Relaxed structures from a DFT study of the reaction SiH4(g) → SiH3* + H* (dissociative adsorption) at two top atoms that surface each other across a trough (bare Si and bare Si) on otherwise H-covered Si(110)

They can include metastable forms and reference structures, such as a clean host or a free molecule. Learned potentials proposed many of the starting structures, and made any amorphous part.

A slab (H26Si61), relaxed in r2SCAN+rVV10 with the first 24 atoms held:
87
Lattice="11.5311 0 0 0 10.8716 0 0 0 25" pbc="T T F"
H 0 0.499 6
H 3.844 0.499 6
H 7.687 0.499 6
H 1.922 3.578 6
H 5.766 3.578 6
H 9.609 3.578 6
H 0 5.934 6
H 3.844 5.934 6
H 7.687 5.934 6
H 1.922 9.014 6
H 5.766 9.014 6
H 9.609 9.014 6
Si 0 1.359 7.217
Si 3.844 1.359 7.217
Si 7.687 1.359 7.217
Si 1.922 2.718 7.217
Si 5.766 2.718 7.217
Si 9.609 2.718 7.217
Si 0 6.795 7.217
Si 3.844 6.795 7.217
Si 7.687 6.795 7.217
Si 1.922 8.154 7.217
Si 5.766 8.154 7.217
Si 9.609 8.154 7.217
Si 0 0 9.129
Si 3.845 0.002 9.13
Si 7.685 0.002 9.13
Si 1.923 4.078 9.128
Si 5.765 4.074 9.141
Si 9.608 4.078 9.128
Si 0 5.431 9.126
Si 3.845 5.433 9.129
Si 7.686 5.433 9.129
Si 1.923 9.514 9.129
Si 5.766 9.513 9.129
Si 9.608 9.514 9.129
Si 0 1.367 11.043
Si 3.845 1.364 11.047
Si 7.686 1.364 11.047
Si 1.924 2.723 11.047
Si 9.608 2.722 11.048
Si -0.001 6.787 11.044
Si 3.845 6.791 11.048
Si 7.687 6.79 11.047
Si 1.919 8.145 11.042
Si 5.766 8.148 11.044
Si 9.611 8.147 11.042
Si 5.765 2.727 11.078
Si 3.837 10.858 12.949
Si 0.001 0.007 12.958
Si 1.922 4.077 12.971
Si 5.765 4.088 13.016
Si 9.608 4.077 12.972
Si -0.001 5.436 12.97
Si 3.84 5.442 12.978
Si 7.69 5.442 12.977
Si 1.913 9.51 12.954
Si 5.767 9.512 12.956
Si 9.617 9.514 12.951
Si 7.693 10.862 12.952
Si 3.842 1.341 14.857
Si 7.687 1.344 14.863
Si 0 1.365 14.875
Si 1.928 2.7 14.874
Si 5.764 2.685 14.917
Si 9.602 2.7 14.876
Si 0.001 6.809 14.876
Si 3.839 6.831 14.873
Si 7.701 6.831 14.87
Si 1.916 8.163 14.875
Si 5.77 8.16 14.875
Si 9.622 8.166 14.869
H 0.001 0.487 16.084
H 3.833 0.472 16.074
H 7.693 0.471 16.078
H 1.93 3.571 16.089
H 9.592 3.571 16.092
H 11.529 5.941 16.093
H 3.834 5.967 16.09
H 7.723 5.968 16.087
H 1.911 9.043 16.084
H 5.768 9.038 16.084
H 9.625 9.043 16.08
Si 5.675 3.502 17.115
H 4.366 4.133 17.414
H 6.764 4.442 17.476
H 5.806 2.282 17.958
